Relaxed structures: F-43m AlAs(110) on Pnma SrZnO2(100)

5 cells of AlAs(110) on 3 of SrZnO2(100), with [1-11] along [010]; the film is strained by +1.9% and −2.2% in the plane and +0.4% along its normal. The learned potential PET-MAD placed the film on the substrate, for up to three pairs of terminations. DFT then relaxed up to 6 Å on each side of the interface, with the rest of the substrate held and the rest of the film rigid, and the same atoms of each slab alone.

The interface (45 Al, 45 As, 84 O, 42 Sr and 42 Zn atoms), relaxed in r2SCAN+rVV10:
258
Lattice="-9.9988 0 0 -3.3329 -11.318 0 0 0 51.84" pbc="T T F"
O -9.164 -5.391 6.575
O -5.83 -5.391 6.575
O -2.498 -5.391 6.575
Zn -10.829 -4.35 6.667
Zn -7.496 -4.35 6.667
Zn -4.163 -4.35 6.667
Sr -10.829 -7.26 7.236
Sr -7.497 -7.26 7.236
Sr -4.164 -7.26 7.236
O -10.835 -3.026 7.94
O -7.503 -3.026 7.94
O -4.17 -3.026 7.94
O -12.497 -8.534 8.341
O -9.164 -8.534 8.341
O -5.831 -8.534 8.341
Zn -7.497 -1.532 9.131
Zn -4.165 -1.532 9.131
Zn -0.832 -1.532 9.131
Sr -9.166 -4.172 9.37
Sr -5.833 -4.172 9.37
Sr -2.5 -4.172 9.37
O -10.831 -6.155 9.509
O -7.498 -6.155 9.509
O -4.166 -6.155 9.509
O -9.165 -0.516 9.561
O -5.832 -0.516 9.561
O -2.499 -0.516 9.561
Sr -10.832 -9.888 9.819
Sr -7.499 -9.888 9.819
Sr -4.166 -9.888 9.819
Zn -9.165 -7.191 9.841
Zn -5.832 -7.191 9.841
Zn -2.499 -7.191 9.841
O -10.834 -2.894 10.754
O -7.501 -2.894 10.754
O -4.168 -2.894 10.754
O -9.167 -8.428 11.297
O -5.834 -8.428 11.297
O -2.501 -8.428 11.297
Sr -9.166 -1.483 12.079
Sr -5.833 -1.483 12.079
Sr -2.5 -1.483 12.079
Zn -10.832 -4.185 12.191
Zn -7.499 -4.185 12.191
Zn -4.166 -4.185 12.191
O -10.832 -10.861 12.397
O -7.499 -10.861 12.397
O -4.166 -10.861 12.397
O -9.165 -5.202 12.511
O -5.833 -5.202 12.511
O -2.5 -5.202 12.511
Zn -12.498 -9.844 12.717
Zn -9.165 -9.844 12.717
Zn -5.833 -9.844 12.717
Sr -10.832 -7.147 12.79
Sr -7.499 -7.147 12.79
Sr -4.166 -7.147 12.79
O -7.499 -2.743 13.612
O -4.166 -2.743 13.612
O -0.833 -2.743 13.612
O -12.498 -8.575 14.192
O -9.165 -8.575 14.192
O -5.833 -8.575 14.192
Sr -9.165 -4.171 15.014
Sr -5.833 -4.171 15.014
Sr -2.5 -4.171 15.014
Zn -7.499 -1.474 15.086
Zn -4.166 -1.474 15.086
Zn -0.833 -1.474 15.086
O -10.832 -6.115 15.293
O -7.499 -6.115 15.293
O -4.166 -6.115 15.293
O -9.165 -0.456 15.407
O -5.833 -0.456 15.407
O -2.5 -0.456 15.407
Zn -9.165 -7.133 15.613
Zn -5.833 -7.133 15.613
Zn -2.5 -7.133 15.613
Sr -10.832 -9.83 15.685
Sr -7.499 -9.83 15.685
Sr -4.166 -9.83 15.685
O -10.832 -2.916 16.508
O -7.499 -2.916 16.508
O -4.166 -2.916 16.508
O -9.165 -8.402 17.087
O -5.833 -8.402 17.087
O -2.5 -8.402 17.087
Sr -9.165 -1.488 17.91
Sr -5.833 -1.488 17.91
Sr -2.5 -1.488 17.91
Zn -10.832 -4.185 17.982
Zn -7.499 -4.185 17.982
Zn -4.166 -4.185 17.982
O -10.832 -10.861 18.188
O -7.499 -10.861 18.188
O -4.166 -10.861 18.188
O -9.165 -5.202 18.302
O -5.833 -5.202 18.302
O -2.5 -5.202 18.302
Zn -12.498 -9.844 18.508
Zn -9.165 -9.844 18.508
Zn -5.833 -9.844 18.508
Sr -10.832 -7.147 18.581
Sr -7.499 -7.147 18.581
Sr -4.166 -7.147 18.581
O -7.499 -2.743 19.403
O -4.166 -2.743 19.403
O -0.833 -2.743 19.403
O -12.498 -8.575 19.983
O -9.165 -8.575 19.983
O -5.833 -8.575 19.983
Sr -9.165 -4.171 20.805
Sr -5.833 -4.171 20.805
Sr -2.5 -4.171 20.805
Zn -7.499 -1.474 20.878
Zn -4.166 -1.474 20.878
Zn -0.833 -1.474 20.878
O -10.832 -6.115 21.084
O -7.499 -6.115 21.084
O -4.166 -6.115 21.084
O -9.165 -0.456 21.198
O -5.833 -0.456 21.198
O -2.5 -0.456 21.198
Zn -5.856 -7.15 21.339
Zn -2.469 -7.149 21.349
Zn -9.173 -7.14 21.422
Sr -10.834 -9.818 21.526
Sr -7.502 -9.816 21.518
Sr -4.16 -9.85 21.498
O -10.839 -2.894 22.281
O -7.476 -2.894 22.334
O -4.187 -2.915 22.289
O -12.459 -8.397 22.834
O -5.839 -8.409 22.811
O -9.203 -8.405 22.878
Sr -5.816 -1.384 23.547
Sr -2.45 -1.382 23.733
Zn -10.837 -4.109 23.783
Sr -9.164 -1.431 23.79
Zn -7.494 -4.081 23.873
Zn -4.169 -3.975 23.909
O -4.147 -10.799 23.977
O -7.492 -10.745 24.011
Sr -4.155 -7.055 23.984
O -9.168 -5.131 24.048
O -10.846 -10.806 24.051
O -2.543 -5.097 24.225
Sr -7.503 -7.17 24.329
O -5.779 -5.119 24.257
Zn -9.183 -9.777 24.447
Zn -5.793 -9.749 24.428
Sr -10.893 -7.122 24.419
Zn -12.521 -9.752 24.457
O -0.816 -2.741 25.213
O -4.111 -2.466 25.184
O -7.355 -2.71 25.347
O -9.209 -8.339 25.697
O -5.643 -8.278 25.657
O -2.701 -8.269 25.678
Zn -6.043 -5.051 26.21
Sr -9.123 -4.012 26.448
O -7.635 -5.956 26.491
Sr -2.515 -3.914 26.453
Zn -4.199 -8.136 26.834
Sr -5.664 -1.896 26.813
Zn -9.044 -7.093 27.063
O -10.677 -5.921 27.377
O -4.824 -4.112 27.384
As -10.586 -9.153 28.673
Al -11.344 -6.761 28.756
As -3.901 -0.03 28.828
As -3.85 -6.893 28.885
As -10.629 -2.295 28.878
Al -4.984 -4.707 29.018
As -7.421 -4.498 29.104
Al -8.303 -9.262 29.388
Al -1.6 -0.204 29.485
Al -8.377 -2.46 29.745
Al -11.309 -9.949 30.903
Al -4.708 -7.854 30.948
As -10.638 -5.694 30.936
As -3.92 -3.425 30.9
Al -4.678 -1.104 30.943
As -3.806 -10.109 31.05
As -7.194 -7.838 30.999
Al -1.443 -3.398 30.963
Al -8.2 -5.588 31.081
As -7.158 -0.93 31.09
As -7.201 -11.288 32.987
Al -4.721 -11.271 33.037
As -10.536 -8.974 33.022
Al -8.058 -8.989 33.016
Al -11.428 -6.706 33.007
As -3.902 -6.748 32.999
As -7.219 -4.477 33.039
Al -4.74 -4.456 32.992
As -10.555 -2.247 32.979
Al -8.069 -2.19 33.044
Al -11.4 -10.116 35.022
As -3.878 -10.134 35.022
As -7.21 -7.87 35.022
Al -4.734 -7.852 35.022
As -10.543 -5.607 35.022
Al -8.067 -5.589 35.022
As -3.878 -3.343 35.022
Al -1.401 -3.325 35.022
As -7.21 -1.079 35.022
Al -4.734 -1.062 35.022
As -7.21 -11.266 37.033
Al -4.734 -11.248 37.033
As -10.543 -9.002 37.033
Al -8.067 -8.984 37.033
Al -11.4 -6.72 37.033
As -3.878 -6.738 37.033
As -7.21 -4.475 37.033
Al -4.734 -4.457 37.033
As -10.543 -2.211 37.033
Al -8.067 -2.193 37.033
Al -11.4 -10.116 39.044
As -3.878 -10.134 39.044
As -7.21 -7.87 39.044
Al -4.734 -7.852 39.044
As -10.543 -5.607 39.044
Al -8.067 -5.589 39.044
As -3.878 -3.343 39.044
Al -1.401 -3.325 39.044
As -7.21 -1.079 39.044
Al -4.734 -1.062 39.044
Al -4.748 -11.26 41.031
Al -8.081 -8.997 41.031
Al -11.414 -6.733 41.031
Al -4.748 -4.47 41.031
Al -8.081 -2.206 41.031
As -7.231 -11.288 41.074
As -10.564 -9.025 41.074
As -3.898 -6.761 41.074
As -7.231 -4.497 41.074
As -10.564 -2.234 41.074
As -3.87 -10.133 43.04
As -7.203 -7.869 43.04
As -10.536 -5.606 43.04
As -3.87 -3.342 43.04
As -7.203 -1.078 43.04
Al -11.39 -10.113 43.156
Al -4.725 -7.849 43.156
Al -8.058 -5.586 43.156
Al -1.392 -3.322 43.156
Al -4.725 -1.059 43.156
Al -8.311 -9.346 44.602
Al -11.643 -7.082 44.602
Al -4.978 -4.819 44.602
Al -8.311 -2.555 44.602
Al -1.645 -0.291 44.602
As -10.631 -9.156 45.285
As -3.965 -6.892 45.285
As -7.298 -4.629 45.285
As -10.631 -2.365 45.285
As -3.965 -0.102 45.285

The strained slab of F-43m AlAs(110) alone (45 Al and 45 As atoms), relaxed in r2SCAN+rVV10:
90
Lattice="-9.9988 0 0 -3.3329 -11.318 0 0 0 30.24" pbc="T T F"
As -10.637 -9.141 6.863
As -3.97 -6.877 6.863
As -7.304 -4.613 6.863
As -10.636 -2.35 6.864
As -3.971 -0.086 6.864
Al -8.313 -9.323 7.539
Al -11.645 -7.06 7.539
Al -4.98 -4.796 7.539
Al -8.312 -2.532 7.539
Al -1.647 -0.269 7.539
Al -11.386 -10.101 9.002
Al -4.72 -7.837 9.002
Al -8.053 -5.573 9.001
Al -1.387 -3.31 9.002
Al -4.72 -1.046 9.002
As -3.866 -10.123 9.107
As -7.199 -7.859 9.107
As -10.532 -5.596 9.107
As -3.866 -3.332 9.107
As -7.199 -1.068 9.107
As -7.224 -11.278 11.076
Al -4.743 -11.251 11.12
As -10.558 -9.014 11.076
Al -8.076 -8.987 11.12
As -3.892 -6.75 11.076
Al -11.41 -6.723 11.12
As -7.225 -4.487 11.076
Al -4.744 -4.46 11.12
As -10.557 -2.224 11.077
Al -8.076 -2.196 11.12
Al -11.398 -10.11 13.107
As -3.876 -10.127 13.108
As -7.209 -7.864 13.108
Al -4.732 -7.846 13.107
As -10.542 -5.6 13.108
Al -8.065 -5.582 13.107
As -3.876 -3.337 13.108
Al -1.399 -3.319 13.107
As -7.209 -1.073 13.108
Al -4.732 -1.055 13.107
As -7.209 -11.259 15.119
Al -4.732 -11.241 15.118
As -10.542 -8.996 15.119
Al -8.065 -8.978 15.118
Al -11.398 -6.714 15.118
As -3.876 -6.732 15.119
As -7.209 -4.468 15.119
Al -4.732 -4.451 15.118
As -10.542 -2.205 15.119
Al -8.065 -2.187 15.118
Al -11.398 -10.11 17.129
As -3.876 -10.127 17.13
As -7.209 -7.864 17.13
Al -4.732 -7.846 17.129
As -10.542 -5.6 17.13
Al -8.065 -5.582 17.129
As -3.876 -3.337 17.13
Al -1.399 -3.319 17.129
As -7.209 -1.073 17.13
Al -4.732 -1.055 17.129
Al -4.747 -11.254 19.117
Al -8.08 -8.99 19.117
Al -11.413 -6.727 19.117
Al -4.747 -4.463 19.117
Al -8.08 -2.2 19.117
As -7.229 -11.282 19.16
As -10.562 -9.018 19.16
As -3.896 -6.755 19.16
As -7.229 -4.491 19.16
As -10.562 -2.228 19.16
As -3.869 -10.127 21.126
As -7.201 -7.863 21.126
As -10.534 -5.599 21.126
As -3.869 -3.336 21.126
As -7.201 -1.072 21.126
Al -11.389 -10.107 21.241
Al -4.723 -7.843 21.241
Al -8.056 -5.58 21.241
Al -1.39 -3.316 21.241
Al -4.723 -1.052 21.241
Al -8.309 -9.339 22.688
Al -11.642 -7.076 22.688
Al -4.976 -4.812 22.688
Al -8.309 -2.549 22.688
Al -1.643 -0.285 22.688
As -10.629 -9.15 23.371
As -3.963 -6.886 23.371
As -7.296 -4.622 23.371
As -10.629 -2.359 23.371
As -3.963 -0.095 23.371

The interface (45 Al, 45 As, 84 O, 42 Sr and 42 Zn atoms), relaxed in r2SCAN+rVV10:
258
Lattice="-9.9988 0 0 -3.3329 -11.318 0 0 0 53.76" pbc="T T F"
O -10.83 -10.738 7.385
O -7.497 -10.738 7.385
O -4.165 -10.738 7.385
Sr -9.164 -1.295 7.608
Sr -5.831 -1.295 7.608
Sr -2.498 -1.295 7.608
Zn -12.497 -9.725 7.769
Zn -9.164 -9.725 7.769
Zn -5.831 -9.725 7.769
O -7.498 -2.712 8.564
O -4.165 -2.712 8.564
O -0.832 -2.712 8.564
O -12.501 -8.655 9.242
O -9.168 -8.655 9.242
O -5.835 -8.655 9.242
Sr -9.167 -4.201 9.988
Sr -5.835 -4.201 9.988
Sr -2.502 -4.201 9.988
Zn -7.499 -1.519 10.138
Zn -4.166 -1.519 10.138
Zn -0.833 -1.519 10.138
O -9.166 -0.504 10.215
O -5.833 -0.504 10.215
O -2.5 -0.504 10.215
Zn -9.165 -7.122 10.428
Zn -5.832 -7.122 10.428
Zn -2.499 -7.122 10.428
O -10.832 -6.012 10.395
O -7.5 -6.012 10.395
O -4.167 -6.012 10.395
Sr -10.833 -9.762 10.646
Sr -7.5 -9.762 10.646
Sr -4.167 -9.762 10.646
O -10.836 -2.892 11.503
O -7.503 -2.892 11.503
O -4.17 -2.892 11.503
O -9.166 -8.391 12.047
O -5.833 -8.391 12.047
O -2.501 -8.391 12.047
Zn -10.832 -4.185 12.93
Zn -7.499 -4.185 12.93
Zn -4.166 -4.185 12.93
Sr -9.167 -1.484 12.909
Sr -5.834 -1.484 12.909
Sr -2.501 -1.484 12.909
O -10.832 -10.861 13.136
O -7.499 -10.861 13.136
O -4.166 -10.861 13.136
O -9.165 -5.202 13.25
O -5.833 -5.202 13.25
O -2.5 -5.202 13.25
Zn -12.498 -9.844 13.456
Zn -9.165 -9.844 13.456
Zn -5.833 -9.844 13.456
Sr -10.832 -7.147 13.528
Sr -7.499 -7.147 13.528
Sr -4.166 -7.147 13.528
O -7.499 -2.743 14.351
O -4.166 -2.743 14.351
O -0.833 -2.743 14.351
O -12.498 -8.575 14.93
O -9.165 -8.575 14.93
O -5.833 -8.575 14.93
Sr -9.165 -4.171 15.753
Sr -5.833 -4.171 15.753
Sr -2.5 -4.171 15.753
Zn -7.499 -1.474 15.825
Zn -4.166 -1.474 15.825
Zn -0.833 -1.474 15.825
O -10.832 -6.115 16.031
O -7.499 -6.115 16.031
O -4.166 -6.115 16.031
O -9.165 -0.456 16.145
O -5.833 -0.456 16.145
O -2.5 -0.456 16.145
Sr -10.832 -9.83 16.424
Sr -7.499 -9.83 16.424
Sr -4.166 -9.83 16.424
Zn -9.165 -7.133 16.351
Zn -5.833 -7.133 16.351
Zn -2.5 -7.133 16.351
O -10.832 -2.916 17.246
O -7.499 -2.916 17.246
O -4.166 -2.916 17.246
O -9.165 -8.402 17.826
O -5.833 -8.402 17.826
O -2.5 -8.402 17.826
Sr -9.165 -1.488 18.648
Sr -5.833 -1.488 18.648
Sr -2.5 -1.488 18.648
Zn -10.832 -4.185 18.721
Zn -7.499 -4.185 18.721
Zn -4.166 -4.185 18.721
O -10.832 -10.861 18.927
O -7.499 -10.861 18.927
O -4.166 -10.861 18.927
O -9.165 -5.202 19.041
O -5.833 -5.202 19.041
O -2.5 -5.202 19.041
Zn -12.498 -9.844 19.247
Zn -9.165 -9.844 19.247
Zn -5.833 -9.844 19.247
Sr -10.832 -7.147 19.319
Sr -7.499 -7.147 19.319
Sr -4.166 -7.147 19.319
O -7.499 -2.743 20.142
O -4.166 -2.743 20.142
O -0.833 -2.743 20.142
O -12.498 -8.575 20.721
O -9.165 -8.575 20.721
O -5.833 -8.575 20.721
Sr -9.165 -4.171 21.544
Sr -5.833 -4.171 21.544
Sr -2.5 -4.171 21.544
Zn -7.499 -1.474 21.616
Zn -4.166 -1.474 21.616
Zn -0.833 -1.474 21.616
O -10.832 -6.115 21.822
O -7.499 -6.115 21.822
O -4.166 -6.115 21.822
O -9.165 -0.456 21.936
O -5.833 -0.456 21.936
O -2.5 -0.456 21.936
Zn -9.174 -7.098 22.095
Zn -5.828 -7.122 22.124
Zn -2.491 -7.107 22.126
Sr -10.828 -9.806 22.187
Sr -7.488 -9.824 22.171
Sr -4.178 -9.809 22.204
O -4.163 -2.918 23.039
O -10.827 -2.904 23.089
O -7.504 -2.911 23.06
O -5.813 -8.394 23.602
O -2.503 -8.368 23.596
O -9.184 -8.327 23.564
Sr -2.531 -1.475 24.272
Sr -9.133 -1.446 24.273
Sr -5.854 -1.508 24.372
O -7.496 -10.814 24.54
O -10.811 -10.783 24.734
O -5.828 -5.14 24.745
Zn -4.149 -4.082 24.75
O -4.174 -10.858 24.754
O -2.473 -5.16 24.819
Zn -10.808 -4.093 24.776
Zn -7.505 -4.052 24.811
Zn -9.075 -9.761 24.863
Sr -7.473 -7.017 24.937
O -9.153 -5.178 24.864
Zn -12.549 -9.768 24.965
Sr -4.157 -7.026 25.006
Zn -5.866 -9.809 25.117
Sr -10.812 -7.121 25.177
O -4.118 -2.45 25.849
O -7.547 -2.439 25.976
O -10.578 -2.519 26.074
O -9.13 -8.64 26.433
O -12.377 -8.63 26.518
O -5.742 -8.332 26.491
Zn -1.13 -0.86 26.781
O -6.021 -11.202 27.067
Sr -10.726 -10.476 27.234
Zn -8.906 -2.187 27.222
Zn -4.139 -1.221 27.174
O -9.475 -0.28 27.615
Sr -4.069 -9.48 27.829
Sr -7.434 -9.329 27.79
O -5.399 -0.392 28.359
As -2.704 -6.997 29.933
As -5.992 -4.76 29.882
As -9.3 -2.6 29.873
Al -5.139 -0.225 30.062
As -2.619 -0.151 30.094
As -9.417 -9.234 30.196
Al -1.626 -2.268 30.526
Al -8.295 -4.656 30.61
Al -5.004 -6.778 30.693
Al -11.7 -9.016 30.77
Al -5.25 -3.757 32.036
Al -8.498 -1.533 32.002
As -6.04 -1.457 32.036
Al -1.908 -6.012 32.082
As -2.75 -3.723 32.126
As -12.766 -10.588 32.225
Al -5.241 -10.595 32.212
Al -8.567 -8.286 32.22
As -6.09 -8.295 32.22
As -9.427 -6.014 32.238
As -2.721 -7.126 34.148
As -6.048 -4.841 34.139
As -9.38 -2.57 34.114
Al -5.235 -0.405 34.133
Al -11.865 -9.426 34.208
As -9.398 -9.427 34.213
Al -5.204 -7.133 34.209
Al -8.535 -4.854 34.214
Al -1.867 -2.639 34.178
As -2.761 -0.369 34.22
Al -5.213 -10.555 36.187
As -12.736 -10.537 36.187
Al -8.546 -8.291 36.187
As -6.07 -8.273 36.187
As -9.403 -6.009 36.187
Al -1.88 -6.027 36.187
Al -5.213 -3.764 36.187
As -2.737 -3.746 36.187
Al -8.546 -1.5 36.187
As -6.07 -1.482 36.187
Al -11.879 -9.423 38.198
As -9.403 -9.405 38.198
Al -5.213 -7.159 38.198
As -2.737 -7.141 38.198
Al -8.546 -4.896 38.198
As -6.07 -4.878 38.198
As -9.403 -2.614 38.198
Al -1.88 -2.632 38.198
Al -5.213 -0.368 38.198
As -2.737 -0.35 38.198
Al -5.213 -10.555 40.209
As -12.736 -10.537 40.209
Al -8.546 -8.291 40.209
As -6.07 -8.273 40.209
As -9.403 -6.009 40.209
Al -1.88 -6.027 40.209
Al -5.213 -3.764 40.209
As -2.737 -3.746 40.209
Al -8.546 -1.5 40.209
As -6.07 -1.482 40.209
Al -11.865 -9.41 42.196
As -9.382 -9.382 42.239
Al -5.199 -7.147 42.196
As -2.716 -7.119 42.239
Al -8.532 -4.883 42.196
As -6.049 -4.855 42.239
As -9.382 -2.591 42.239
Al -1.866 -2.619 42.196
Al -5.199 -0.356 42.196
As -2.716 -0.328 42.239
As -12.743 -10.538 44.205
As -6.077 -8.274 44.205
As -9.41 -6.011 44.205
As -2.744 -3.747 44.205
As -6.077 -1.483 44.205
Al -5.223 -10.557 44.321
Al -8.556 -8.294 44.321
Al -1.89 -6.03 44.321
Al -5.223 -3.767 44.321
Al -8.556 -1.503 44.321
Al -11.635 -9.061 45.768
Al -4.97 -6.797 45.768
Al -8.303 -4.534 45.768
Al -1.637 -2.27 45.768
Al -4.97 -0.007 45.768
As -9.315 -9.251 46.45
As -2.649 -6.987 46.45
As -5.982 -4.724 46.45
As -9.315 -2.46 46.45
As -2.649 -0.197 46.45
